Relaxed structures from a DFT study of these cases:
- a single Ta adatom on bare cubic TaN(100), distorted
- a 2-atom Ta cluster on bare cubic TaN(100), distorted
- a 3-atom Ta cluster on bare cubic TaN(100), distorted
- a 4-atom Ta cluster on bare cubic TaN(100), distorted
- a 5-atom Ta cluster on bare cubic TaN(100), distorted
- a 6-atom Ta cluster on bare cubic TaN(100), distorted

They can include metastable forms and reference structures, such as a clean host or a free molecule. Learned potentials proposed many of the starting structures, and made any amorphous part.

A slab (N48Ta52), relaxed in PBEsol with the first 32 atoms held:
100
Lattice="12.4087 0 0 0 12.4087 0 0 0 23.4" pbc="T T F"
N 0 0 2
N 3.102 0 2
N 6.204 0 2
N 9.307 0 2
Ta 1.551 1.551 2
Ta 4.653 1.551 2
Ta 7.755 1.551 2
Ta 10.858 1.551 2
N 0 3.102 2
N 3.102 3.102 2
N 6.204 3.102 2
N 9.307 3.102 2
Ta 1.551 4.653 2
Ta 4.653 4.653 2
Ta 7.755 4.653 2
Ta 10.858 4.653 2
N 0 6.204 2
N 3.102 6.204 2
N 6.204 6.204 2
N 9.307 6.204 2
Ta 1.551 7.755 2
Ta 4.653 7.755 2
Ta 7.755 7.755 2
Ta 10.858 7.755 2
N 0 9.306 2
N 3.102 9.306 2
N 6.204 9.306 2
N 9.307 9.306 2
Ta 1.551 10.858 2
Ta 4.653 10.858 2
Ta 7.755 10.858 2
Ta 10.858 10.858 2
Ta 0.164 0.014 4.094
Ta 2.96 0.006 4.147
N 4.665 1.378 4.13
N 10.879 1.401 4.104
N 1.572 1.718 4.143
N 7.752 1.734 4.122
N 1.583 4.491 4.11
N 7.755 4.483 4.12
N 4.623 4.84 4.115
N 10.86 4.82 4.117
Ta 9.154 6.187 4.136
N 4.641 7.607 4.114
N 10.843 7.572 4.107
N 1.585 7.94 4.141
N 7.771 7.924 4.11
Ta 3.272 9.331 4.126
N 1.554 10.698 4.071
N 7.791 10.7 4.115
N 4.669 11.035 4.146
N 10.873 11.014 4.118
Ta 6.335 0.011 4.195
Ta 9.189 0.017 4.161
Ta 3.265 3.092 4.157
Ta 6.074 3.115 4.203
Ta 9.442 3.112 4.178
Ta 12.305 3.091 4.211
Ta 0.131 6.216 4.189
Ta 2.93 6.234 4.157
Ta 6.318 6.208 4.186
Ta 6.077 9.319 4.196
Ta 9.469 9.302 4.168
Ta 12.307 9.288 4.185
N 12.384 0.034 6.241
Ta 7.729 1.544 6.207
Ta 4.702 4.621 6.205
Ta 10.891 4.617 6.21
Ta 1.491 4.694 6.204
Ta 7.711 4.68 6.206
Ta 7.702 7.734 6.196
Ta 10.873 7.765 6.203
N 3.124 9.286 6.25
Ta 1.466 10.78 6.248
Ta 7.743 10.888 6.202
Ta 4.746 1.633 6.264
Ta 1.558 1.708 6.328
Ta 10.781 1.662 6.251
Ta 1.417 7.736 6.314
Ta 4.782 7.728 6.26
Ta 10.871 10.743 6.296
Ta 4.831 10.856 6.316
N 3.1 12.405 6.307
N 9.319 0.009 6.42
N 3.099 6.213 6.376
N 9.297 6.202 6.425
N 6.228 0.032 6.55
N 9.269 3.143 6.513
N 3.128 3.161 6.457
N 6.293 9.301 6.543
N 9.286 9.285 6.461
N 6.243 3.121 6.619
N 12.399 3.144 6.563
N 6.203 6.182 6.604
N 12.357 6.185 6.575
N 12.286 9.198 6.882
Ta 0.18 0.089 8.251
Ta 3.147 9.483 8.255
Ta 2.778 12.098 8.318
Ta 0.639 9.969 8.644

A slab (N48Ta52, net moment 2.1 μB), relaxed in PBEsol with the first 32 atoms held:
100
Lattice="12.4087 0 0 0 12.4087 0 0 0 23.4" pbc="T T F"
N 0 0 2
N 3.102 0 2
N 6.204 0 2
N 9.307 0 2
Ta 1.551 1.551 2
Ta 4.653 1.551 2
Ta 7.755 1.551 2
Ta 10.858 1.551 2
N 0 3.102 2
N 3.102 3.102 2
N 6.204 3.102 2
N 9.307 3.102 2
Ta 1.551 4.653 2
Ta 4.653 4.653 2
Ta 7.755 4.653 2
Ta 10.858 4.653 2
N 0 6.204 2
N 3.102 6.204 2
N 6.204 6.204 2
N 9.307 6.204 2
Ta 1.551 7.755 2
Ta 4.653 7.755 2
Ta 7.755 7.755 2
Ta 10.858 7.755 2
N 0 9.306 2
N 3.102 9.306 2
N 6.204 9.306 2
N 9.307 9.306 2
Ta 1.551 10.858 2
Ta 4.653 10.858 2
Ta 7.755 10.858 2
Ta 10.858 10.858 2
Ta 0.137 -0.001 4.147
N 4.637 1.36 4.106
N 10.867 1.41 4.097
N 1.571 1.716 4.102
N 7.748 1.706 4.124
Ta 9.456 3.098 4.123
N 1.605 4.484 4.098
N 7.751 4.503 4.113
N 4.623 4.833 4.116
N 10.831 4.811 4.148
Ta 2.925 6.223 4.145
Ta 9.165 6.211 4.127
N 4.629 7.585 4.119
N 10.859 7.577 4.123
N 1.546 7.925 4.11
N 7.75 7.933 4.127
Ta 3.252 9.298 4.145
Ta 9.446 9.304 4.144
N 1.552 10.673 4.111
N 7.773 10.691 4.141
N 4.628 11.027 4.115
N 10.848 11.02 4.13
Ta 2.926 12.392 4.139
Ta 9.17 0.011 4.15
Ta 3.269 3.094 4.161
Ta 6.086 3.094 4.201
Ta 12.299 3.123 4.192
Ta 0.109 6.176 4.192
Ta 6.302 6.218 4.209
Ta 6.082 9.313 4.198
Ta 12.283 9.305 4.225
Ta 6.321 12.393 4.204
Ta 1.524 1.619 6.215
Ta 4.674 1.571 6.197
N 9.228 3.169 6.229
Ta 1.511 4.598 6.199
Ta 4.701 4.663 6.204
Ta 7.623 4.818 6.248
Ta 7.667 7.727 6.21
Ta 1.472 7.77 6.2
Ta 4.712 7.773 6.212
Ta 10.915 7.814 6.211
Ta 1.495 10.79 6.195
Ta 4.695 10.838 6.2
Ta 7.587 1.442 6.312
Ta 11.012 1.581 6.341
N 9.309 6.229 6.338
Ta 10.961 10.738 6.274
Ta 7.633 10.891 6.253
N 9.325 12.381 6.317
Ta 11.01 4.588 6.38
N 3.069 6.212 6.386
N 9.287 9.298 6.396
N 0.061 12.371 6.379
N 3.061 12.394 6.373
N 3.144 3.122 6.471
N 6.204 3.117 6.505
N 12.4 6.205 6.543
N 3.118 9.29 6.451
N 6.203 9.309 6.615
N 6.08 12.386 6.592
N 6.127 6.247 6.664
N 0.031 9.277 6.697
N 0.169 3.143 7.019
Ta 9.125 3.001 8.26
Ta 9.663 0.477 8.37
Ta 11.622 2.592 8.776
Ta 9.911 1.882 10.602

A slab (N48Ta52), relaxed in PBEsol with the first 32 atoms held:
100
Lattice="12.4087 0 0 0 12.4087 0 0 0 23.4" pbc="T T F"
N 0 0 2
N 3.102 0 2
N 6.204 0 2
N 9.307 0 2
Ta 1.551 1.551 2
Ta 4.653 1.551 2
Ta 7.755 1.551 2
Ta 10.858 1.551 2
N 0 3.102 2
N 3.102 3.102 2
N 6.204 3.102 2
N 9.307 3.102 2
Ta 1.551 4.653 2
Ta 4.653 4.653 2
Ta 7.755 4.653 2
Ta 10.858 4.653 2
N 0 6.204 2
N 3.102 6.204 2
N 6.204 6.204 2
N 9.307 6.204 2
Ta 1.551 7.755 2
Ta 4.653 7.755 2
Ta 7.755 7.755 2
Ta 10.858 7.755 2
N 0 9.306 2
N 3.102 9.306 2
N 6.204 9.306 2
N 9.307 9.306 2
Ta 1.551 10.858 2
Ta 4.653 10.858 2
Ta 7.755 10.858 2
Ta 10.858 10.858 2
N 4.681 10.999 4.043
Ta 6.363 0.016 4.133
N 10.86 1.38 4.102
N 1.544 1.714 4.086
N 7.771 1.714 4.113
Ta 3.268 3.083 4.129
Ta 12.251 3.11 4.124
N 1.555 4.48 4.102
N 7.752 4.484 4.117
N 4.677 4.802 4.085
N 10.869 4.817 4.117
N 4.652 7.597 4.145
N 10.863 7.566 4.112
N 1.567 7.896 4.122
N 7.788 7.903 4.13
Ta 3.219 9.304 4.102
Ta 6.087 9.262 4.128
N 7.758 10.68 4.138
N 10.882 11.011 4.101
Ta 0.167 12.39 4.133
N 4.689 1.409 4.211
Ta 6.06 3.073 4.15
Ta 9.436 3.11 4.187
Ta 0.138 6.191 4.216
Ta 2.993 6.215 4.202
Ta 6.353 6.222 4.186
Ta 9.186 6.183 4.219
Ta 9.442 9.279 4.186
Ta 12.301 9.292 4.157
N 1.556 10.719 4.187
Ta 9.16 12.396 4.203
Ta 3.028 0.002 4.252
Ta 1.489 1.571 6.23
Ta 10.78 1.564 6.182
Ta 4.692 4.599 6.171
Ta 1.53 4.74 6.193
Ta 7.781 4.69 6.21
Ta 10.834 4.683 6.208
Ta 10.841 7.745 6.203
N 3.062 9.256 6.241
Ta 4.697 10.781 6.173
Ta 10.873 10.824 6.181
N 6.201 0.048 6.256
Ta 7.861 1.575 6.257
Ta 4.703 7.576 6.331
Ta 7.828 7.646 6.279
Ta 1.416 7.682 6.268
N 6.291 9.233 6.334
Ta 7.936 10.853 6.305
N 3.113 3.116 6.385
N 6.203 3.071 6.354
N 12.374 3.131 6.426
N 0.024 9.34 6.404
N 12.384 12.384 6.387
N 9.395 0 6.537
Ta 4.304 1.256 6.518
N 3.092 6.159 6.496
N 9.328 9.271 6.529
Ta 1.795 11.127 6.508
N 9.313 3.139 6.562
N 6.237 6.135 6.561
N 12.355 6.183 6.6
N 9.339 6.183 6.655
N 2.528 0.52 7.574
Ta 3.285 9.167 8.243
Ta 6.245 12.231 8.254
Ta 5.88 9.622 8.35
Ta 3.72 11.718 8.644

A slab (N48Ta52, net moment 1.9 μB), relaxed in r2SCAN+rVV10 with the first 32 atoms held:
100
Lattice="12.4087 0 0 0 12.4087 0 0 0 23.4" pbc="T T F"
N 0 0 2
N 3.102 0 2
N 6.204 0 2
N 9.307 0 2
Ta 1.551 1.551 2
Ta 4.653 1.551 2
Ta 7.755 1.551 2
Ta 10.858 1.551 2
N 0 3.102 2
N 3.102 3.102 2
N 6.204 3.102 2
N 9.307 3.102 2
Ta 1.551 4.653 2
Ta 4.653 4.653 2
Ta 7.755 4.653 2
Ta 10.858 4.653 2
N 0 6.204 2
N 3.102 6.204 2
N 6.204 6.204 2
N 9.307 6.204 2
Ta 1.551 7.755 2
Ta 4.653 7.755 2
Ta 7.755 7.755 2
Ta 10.858 7.755 2
N 0 9.306 2
N 3.102 9.306 2
N 6.204 9.306 2
N 9.307 9.306 2
Ta 1.551 10.858 2
Ta 4.653 10.858 2
Ta 7.755 10.858 2
Ta 10.858 10.858 2
N 10.909 1.369 4.123
N 1.531 1.714 4.082
N 7.743 1.732 4.106
Ta 3.271 3.083 4.111
N 1.573 4.484 4.148
N 7.785 4.466 4.115
N 4.624 4.826 4.134
N 10.795 4.844 4.117
Ta 2.923 6.199 4.112
Ta 9.111 6.222 4.14
N 4.647 7.566 4.146
N 10.839 7.578 4.148
N 1.559 7.926 4.135
N 7.76 7.951 4.117
Ta 3.274 9.304 4.121
N 7.783 10.676 4.138
N 4.656 11.028 4.148
N 10.853 11.03 4.083
Ta 0.203 12.37 4.084
Ta 2.957 12.398 4.148
Ta 9.158 0.003 4.168
N 4.676 1.373 4.165
Ta 6.063 3.106 4.243
Ta 9.488 3.091 4.179
Ta 12.248 3.141 4.167
Ta 6.338 6.194 4.191
Ta 9.48 9.298 4.188
Ta 12.289 9.315 4.243
N 1.596 10.664 4.178
Ta 6.354 12.399 4.216
Ta 0.094 6.184 4.27
Ta 6.083 9.303 4.266
Ta 7.73 1.548 6.207
N 3.081 3.125 6.226
Ta 7.718 4.646 6.203
Ta 1.454 7.639 6.237
Ta 10.906 7.748 6.243
Ta 4.746 7.824 6.236
Ta 7.68 7.767 6.219
Ta 7.717 10.829 6.235
N 12.348 12.398 6.207
Ta 1.57 1.511 6.291
Ta 10.69 1.562 6.296
N 12.398 3.049 6.346
Ta 4.791 4.585 6.302
Ta 10.927 4.678 6.298
Ta 1.459 4.773 6.332
N 3.108 6.211 6.344
Ta 4.786 10.724 6.298
Ta 10.834 10.73 6.269
N 3.171 12.349 6.316
Ta 4.827 1.607 6.352
N 9.28 6.204 6.422
N 3.103 9.265 6.392
Ta 1.476 10.725 6.382
N 9.284 3.154 6.465
N 9.292 9.252 6.528
N 9.283 12.363 6.461
N 6.185 6.198 6.594
N 0.014 9.225 6.621
N 6.213 12.391 6.562
N 6.324 3.105 6.664
N 12.33 6.234 6.726
N 6.273 9.282 6.771
Ta 0.117 0.002 8.23
Ta 2.779 0.298 8.328
Ta 2.995 2.964 8.258
Ta 0.363 2.683 8.37

A slab (N48Ta52), relaxed in RPBE with the first 32 atoms held:
100
Lattice="12.4087 0 0 0 12.4087 0 0 0 23.4" pbc="T T F"
N 0 0 2
N 3.102 0 2
N 6.204 0 2
N 9.307 0 2
Ta 1.551 1.551 2
Ta 4.653 1.551 2
Ta 7.755 1.551 2
Ta 10.858 1.551 2
N 0 3.102 2
N 3.102 3.102 2
N 6.204 3.102 2
N 9.307 3.102 2
Ta 1.551 4.653 2
Ta 4.653 4.653 2
Ta 7.755 4.653 2
Ta 10.858 4.653 2
N 0 6.204 2
N 3.102 6.204 2
N 6.204 6.204 2
N 9.307 6.204 2
Ta 1.551 7.755 2
Ta 4.653 7.755 2
Ta 7.755 7.755 2
Ta 10.858 7.755 2
N 0 9.306 2
N 3.102 9.306 2
N 6.204 9.306 2
N 9.307 9.306 2
Ta 1.551 10.858 2
Ta 4.653 10.858 2
Ta 7.755 10.858 2
Ta 10.858 10.858 2
N 1.559 1.69 4.098
N 7.765 1.701 4.145
N 10.85 4.804 4.143
N 1.592 7.902 4.12
Ta 0.108 12.394 4.14
N 4.641 1.386 4.186
N 10.868 1.422 4.225
Ta 3.241 3.124 4.169
Ta 9.454 3.083 4.163
N 7.751 4.483 4.155
N 4.665 4.807 4.158
Ta 0.144 6.188 4.182
Ta 2.961 6.165 4.19
Ta 9.15 6.213 4.164
N 4.64 7.591 4.172
N 10.855 7.596 4.162
N 7.772 7.905 4.174
Ta 3.268 9.325 4.211
N 1.559 10.701 4.199
N 7.78 10.69 4.165
N 4.674 11.014 4.187
N 10.865 10.976 4.156
Ta 2.978 12.372 4.164
Ta 9.203 12.403 4.202
Ta 6.057 3.091 4.295
N 1.567 4.516 4.265
Ta 6.317 6.208 4.271
Ta 6.114 9.296 4.251
Ta 9.435 9.291 4.315
Ta 12.324 9.313 4.307
Ta 6.322 12.384 4.256
Ta 12.325 3.109 4.368
Ta 1.59 1.476 6.287
Ta 7.757 1.515 6.272
N 3.082 3.155 6.348
Ta 7.668 4.687 6.288
Ta 1.538 7.693 6.254
Ta 4.734 7.816 6.321
Ta 7.685 7.815 6.338
Ta 10.835 7.839 6.309
Ta 7.699 10.8 6.321
N 12.345 12.381 6.34
Ta 4.816 1.546 6.412
Ta 4.745 4.693 6.371
Ta 10.806 4.669 6.352
N 3.087 6.189 6.42
Ta 1.555 10.691 6.44
Ta 4.776 10.74 6.396
Ta 10.74 10.782 6.385
N 3.185 12.314 6.415
N 9.316 0.018 6.473
N 9.279 3.075 6.469
N 0 6.213 6.509
N 9.257 6.239 6.516
N 3.128 9.25 6.604
Ta 11.119 1.84 6.678
N 6.293 3.106 6.691
Ta 1.2 4.349 6.684
N 12.395 9.244 6.696
N 6.229 12.38 6.688
N 6.2 6.237 6.757
N 9.259 9.287 6.764
N 6.226 9.286 7.018
N 11.807 3.653 7.776
Ta 3.174 2.923 8.399
Ta 0.17 12.248 8.398
Ta 2.783 0.295 8.494
Ta 0.622 2.419 8.838

A slab (N48Ta52, net moment 3.1 μB), relaxed in r2SCAN+rVV10 with the first 32 atoms held:
100
Lattice="12.4087 0 0 0 12.4087 0 0 0 23.4" pbc="T T F"
N 0 0 2
N 3.102 0 2
N 6.204 0 2
N 9.307 0 2
Ta 1.551 1.551 2
Ta 4.653 1.551 2
Ta 7.755 1.551 2
Ta 10.858 1.551 2
N 0 3.102 2
N 3.102 3.102 2
N 6.204 3.102 2
N 9.307 3.102 2
Ta 1.551 4.653 2
Ta 4.653 4.653 2
Ta 7.755 4.653 2
Ta 10.858 4.653 2
N 0 6.204 2
N 3.102 6.204 2
N 6.204 6.204 2
N 9.307 6.204 2
Ta 1.551 7.755 2
Ta 4.653 7.755 2
Ta 7.755 7.755 2
Ta 10.858 7.755 2
N 0 9.306 2
N 3.102 9.306 2
N 6.204 9.306 2
N 9.307 9.306 2
Ta 1.551 10.858 2
Ta 4.653 10.858 2
Ta 7.755 10.858 2
Ta 10.858 10.858 2
Ta 9.175 0.012 4.138
N 4.62 1.35 4.123
N 10.874 1.439 4.095
N 1.599 1.729 4.095
N 7.743 1.715 4.125
Ta 3.309 3.108 4.148
Ta 9.439 3.12 4.115
N 1.613 4.495 4.12
N 7.726 4.503 4.121
N 4.612 4.86 4.11
Ta 2.888 6.24 4.141
Ta 9.171 6.19 4.119
N 4.615 7.582 4.115
N 7.766 7.931 4.146
N 1.577 7.963 4.102
Ta 9.45 9.326 4.125
N 1.565 10.664 4.14
N 10.86 11.034 4.142
N 4.64 11.055 4.105
Ta 2.897 12.387 4.137
Ta 0.164 0.007 4.151
Ta 6.059 3.097 4.221
N 10.857 4.806 4.167
Ta 0.132 6.201 4.19
N 10.845 7.589 4.158
Ta 3.297 9.32 4.15
Ta 6.068 9.318 4.211
N 7.771 10.697 4.184
Ta 12.309 3.131 4.279
Ta 6.299 6.221 4.261
Ta 12.294 9.308 4.274
Ta 6.33 12.401 4.265
Ta 1.478 1.642 6.22
Ta 4.692 1.562 6.211
N 9.213 3.165 6.237
Ta 1.458 4.535 6.242
Ta 4.734 4.7 6.212
Ta 4.737 7.735 6.217
Ta 7.644 7.692 6.235
Ta 1.445 7.777 6.206
Ta 10.941 7.828 6.243
Ta 1.462 10.755 6.222
Ta 4.705 10.85 6.2
Ta 7.585 1.429 6.326
Ta 7.619 4.839 6.288
N 9.315 6.229 6.33
Ta 10.983 10.705 6.306
Ta 7.622 10.968 6.324
N 3.054 12.395 6.342
N 9.367 12.393 6.287
Ta 11.017 1.593 6.385
N 3.152 3.124 6.435
N 3.068 6.207 6.35
N 3.127 9.283 6.43
N 9.302 9.29 6.368
N 0.058 12.367 6.393
N 6.216 3.119 6.532
Ta 11.015 4.53 6.459
N 12.385 6.183 6.548
N 6.229 9.325 6.596
N 6.04 12.4 6.685
N 6.127 6.245 6.807
N 0.038 9.264 6.835
N 0.21 3.119 7.228
Ta 9.044 2.97 8.286
Ta 9.604 0.434 8.378
Ta 11.524 2.571 8.872
Ta 9.742 1.805 10.638

A slab (N48Ta52, net moment 2.5 μB), relaxed in RPBE with the first 32 atoms held:
100
Lattice="12.4087 0 0 0 12.4087 0 0 0 23.4" pbc="T T F"
N 0 0 2
N 3.102 0 2
N 6.204 0 2
N 9.307 0 2
Ta 1.551 1.551 2
Ta 4.653 1.551 2
Ta 7.755 1.551 2
Ta 10.858 1.551 2
N 0 3.102 2
N 3.102 3.102 2
N 6.204 3.102 2
N 9.307 3.102 2
Ta 1.551 4.653 2
Ta 4.653 4.653 2
Ta 7.755 4.653 2
Ta 10.858 4.653 2
N 0 6.204 2
N 3.102 6.204 2
N 6.204 6.204 2
N 9.307 6.204 2
Ta 1.551 7.755 2
Ta 4.653 7.755 2
Ta 7.755 7.755 2
Ta 10.858 7.755 2
N 0 9.306 2
N 3.102 9.306 2
N 6.204 9.306 2
N 9.307 9.306 2
Ta 1.551 10.858 2
Ta 4.653 10.858 2
Ta 7.755 10.858 2
Ta 10.858 10.858 2
N 1.575 1.708 4.144
Ta 0.131 0.001 4.198
Ta 9.188 0.013 4.192
N 4.635 1.363 4.153
N 10.874 1.44 4.153
N 7.745 1.697 4.168
Ta 3.264 3.099 4.205
Ta 9.43 3.11 4.161
N 1.597 4.506 4.153
N 7.739 4.509 4.164
N 4.623 4.831 4.168
N 10.848 4.79 4.218
Ta 0.106 6.189 4.242
Ta 2.929 6.23 4.179
Ta 9.189 6.191 4.17
N 4.636 7.594 4.167
N 10.851 7.599 4.18
N 1.556 7.928 4.157
N 7.763 7.909 4.183
Ta 3.261 9.301 4.196
Ta 9.432 9.319 4.187
N 1.559 10.677 4.162
N 7.771 10.71 4.206
N 4.643 11.022 4.17
N 10.854 11.013 4.188
Ta 2.931 12.384 4.176
Ta 6.082 3.094 4.274
Ta 12.315 3.131 4.317
Ta 6.293 6.213 4.292
Ta 6.096 9.311 4.269
Ta 12.302 9.307 4.304
Ta 6.321 12.394 4.289
Ta 1.502 1.643 6.316
Ta 4.685 1.566 6.289
N 9.223 3.155 6.326
Ta 1.481 4.564 6.323
Ta 4.718 4.692 6.306
Ta 7.662 7.727 6.321
Ta 1.462 7.786 6.303
Ta 4.729 7.757 6.317
Ta 10.933 7.823 6.319
Ta 1.48 10.763 6.293
Ta 4.7 10.836 6.301
Ta 7.605 1.436 6.414
Ta 7.628 4.829 6.367
N 9.327 6.222 6.424
Ta 10.975 10.726 6.395
Ta 7.641 10.904 6.39
N 3.059 12.397 6.441
N 9.354 12.39 6.394
Ta 11.009 1.603 6.481
N 3.067 6.209 6.462
N 9.29 9.299 6.493
N 0.068 12.375 6.486
N 3.155 3.125 6.565
N 6.209 3.119 6.639
Ta 11.007 4.558 6.553
N 3.124 9.284 6.555
N 12.398 6.199 6.672
N 6.212 9.315 6.781
N 6.071 12.39 6.759
N 6.139 6.249 6.899
N 0.032 9.274 6.947
N 0.216 3.127 7.329
Ta 9.051 3.005 8.421
Ta 9.621 0.448 8.532
Ta 11.551 2.577 9.014
Ta 9.737 1.843 10.823

A slab (N48Ta53), relaxed in PBEsol with the first 32 atoms held:
101
Lattice="12.4087 0 0 0 12.4087 0 0 0 23.4" pbc="T T F"
N 0 0 2
N 3.102 0 2
N 6.204 0 2
N 9.307 0 2
Ta 1.551 1.551 2
Ta 4.653 1.551 2
Ta 7.755 1.551 2
Ta 10.858 1.551 2
N 0 3.102 2
N 3.102 3.102 2
N 6.204 3.102 2
N 9.307 3.102 2
Ta 1.551 4.653 2
Ta 4.653 4.653 2
Ta 7.755 4.653 2
Ta 10.858 4.653 2
N 0 6.204 2
N 3.102 6.204 2
N 6.204 6.204 2
N 9.307 6.204 2
Ta 1.551 7.755 2
Ta 4.653 7.755 2
Ta 7.755 7.755 2
Ta 10.858 7.755 2
N 0 9.306 2
N 3.102 9.306 2
N 6.204 9.306 2
N 9.307 9.306 2
Ta 1.551 10.858 2
Ta 4.653 10.858 2
Ta 7.755 10.858 2
Ta 10.858 10.858 2
Ta 0.158 0.019 4.1
Ta 2.962 0.022 4.134
N 4.663 1.394 4.137
N 10.869 1.397 4.117
N 7.751 1.724 4.123
N 1.561 4.493 4.13
N 7.763 4.482 4.12
N 4.638 4.817 4.135
N 10.835 4.812 4.106
Ta 0.133 6.185 4.127
Ta 9.152 6.201 4.149
N 4.661 7.6 4.14
N 10.842 7.585 4.109
N 1.535 7.905 4.146
N 7.749 7.925 4.106
Ta 3.252 9.293 4.119
Ta 12.264 9.296 4.143
N 1.542 10.706 4.069
N 7.773 10.708 4.116
N 4.651 11.03 4.13
N 10.86 11.022 4.133
Ta 6.343 0.012 4.174
Ta 9.185 0.016 4.174
N 1.548 1.719 4.157
Ta 3.232 3.097 4.199
Ta 6.071 3.11 4.211
Ta 9.437 3.1 4.198
Ta 12.294 3.1 4.194
Ta 2.939 6.221 4.151
Ta 6.334 6.194 4.152
Ta 6.063 9.325 4.192
Ta 9.451 9.31 4.21
N 12.367 0.029 6.231
Ta 7.752 1.584 6.219
Ta 7.746 4.616 6.207
Ta 10.844 4.592 6.199
Ta 7.781 7.786 6.193
Ta 10.775 7.778 6.238
N 3.094 9.282 6.201
Ta 7.761 10.841 6.206
N 3.171 0.028 6.323
Ta 10.777 1.646 6.257
Ta 4.744 1.65 6.275
Ta 4.747 4.57 6.276
Ta 1.503 4.684 6.296
N 3.172 6.243 6.26
Ta 4.833 7.797 6.328
N 12.375 9.312 6.337
Ta 4.81 10.829 6.301
Ta 10.732 10.813 6.313
Ta 1.571 10.874 6.257
Ta 1.582 1.673 6.376
N 12.267 6.165 6.367
Ta 1.392 7.621 6.424
N 6.235 0.019 6.503
N 9.284 0.022 6.478
N 12.399 3.122 6.538
N 3.122 3.156 6.491
N 6.27 6.2 6.453
N 9.285 6.18 6.475
N 9.279 3.122 6.617
N 6.312 9.318 6.569
N 9.259 9.301 6.587
N 6.257 3.106 6.685
Ta 3.035 6.544 8.231
Ta 3.014 9.265 8.214
Ta 0.129 12.338 8.235
Ta 0.386 9.687 8.346
Ta 2.74 12.066 8.323

A slab (N48Ta53, net moment 1.1 μB), relaxed in PBEsol with the first 32 atoms held:
101
Lattice="12.4087 0 0 0 12.4087 0 0 0 23.4" pbc="T T F"
N 0 0 2
N 3.102 0 2
N 6.204 0 2
N 9.307 0 2
Ta 1.551 1.551 2
Ta 4.653 1.551 2
Ta 7.755 1.551 2
Ta 10.858 1.551 2
N 0 3.102 2
N 3.102 3.102 2
N 6.204 3.102 2
N 9.307 3.102 2
Ta 1.551 4.653 2
Ta 4.653 4.653 2
Ta 7.755 4.653 2
Ta 10.858 4.653 2
N 0 6.204 2
N 3.102 6.204 2
N 6.204 6.204 2
N 9.307 6.204 2
Ta 1.551 7.755 2
Ta 4.653 7.755 2
Ta 7.755 7.755 2
Ta 10.858 7.755 2
N 0 9.306 2
N 3.102 9.306 2
N 6.204 9.306 2
N 9.307 9.306 2
Ta 1.551 10.858 2
Ta 4.653 10.858 2
Ta 7.755 10.858 2
Ta 10.858 10.858 2
Ta 9.156 0.004 4.139
N 4.661 1.381 4.117
N 10.862 1.399 4.09
N 1.542 1.719 4.125
N 7.758 1.717 4.126
Ta 9.461 3.116 4.119
Ta 12.257 3.121 4.124
N 1.564 4.492 4.111
N 7.752 4.492 4.122
N 4.65 4.819 4.12
N 10.848 4.828 4.119
N 4.647 7.594 4.11
N 10.854 7.583 4.114
N 1.556 7.924 4.13
N 7.763 7.931 4.117
Ta 9.458 9.307 4.149
N 1.553 10.691 4.132
N 7.769 10.692 4.131
N 4.65 11.027 4.123
N 10.856 11.023 4.124
Ta 0.149 12.406 4.147
Ta 3.242 3.1 4.164
Ta 6.079 3.097 4.181
Ta 0.125 6.192 4.214
Ta 2.962 6.211 4.174
Ta 6.33 6.212 4.202
Ta 9.169 6.197 4.172
Ta 3.241 9.309 4.158
Ta 6.076 9.318 4.177
Ta 12.277 9.314 4.19
Ta 2.962 12.404 4.204
Ta 6.344 12.403 4.214
Ta 4.649 1.535 6.209
Ta 4.677 4.671 6.211
Ta 1.516 7.735 6.221
Ta 7.713 7.716 6.21
Ta 4.696 7.754 6.201
Ta 10.904 7.765 6.207
Ta 4.665 10.862 6.212
Ta 1.733 1.517 6.302
Ta 7.58 1.518 6.307
Ta 10.856 1.551 6.3
N 0.054 3.121 6.269
N 9.263 3.147 6.257
Ta 1.594 4.763 6.261
Ta 7.643 4.758 6.266
Ta 10.899 4.821 6.313
Ta 10.872 10.677 6.297
Ta 1.642 10.87 6.273
Ta 7.646 10.861 6.272
N 0.02 12.385 6.287
N 9.289 12.369 6.274
N 9.274 9.264 6.418
N 3.126 3.143 6.463
N 6.178 3.119 6.509
N 3.124 6.241 6.529
N 9.287 6.24 6.468
N 0.059 9.289 6.507
N 3.122 9.283 6.489
N 6.159 6.231 6.638
N 0.02 6.254 6.593
N 6.199 9.298 6.56
N 3.174 12.376 6.554
N 6.133 12.389 6.576
Ta 9.502 0.209 8.306
Ta 12.203 0.212 8.317
Ta 9.498 2.922 8.281
Ta 12.213 2.915 8.297
Ta 10.843 1.578 10.228
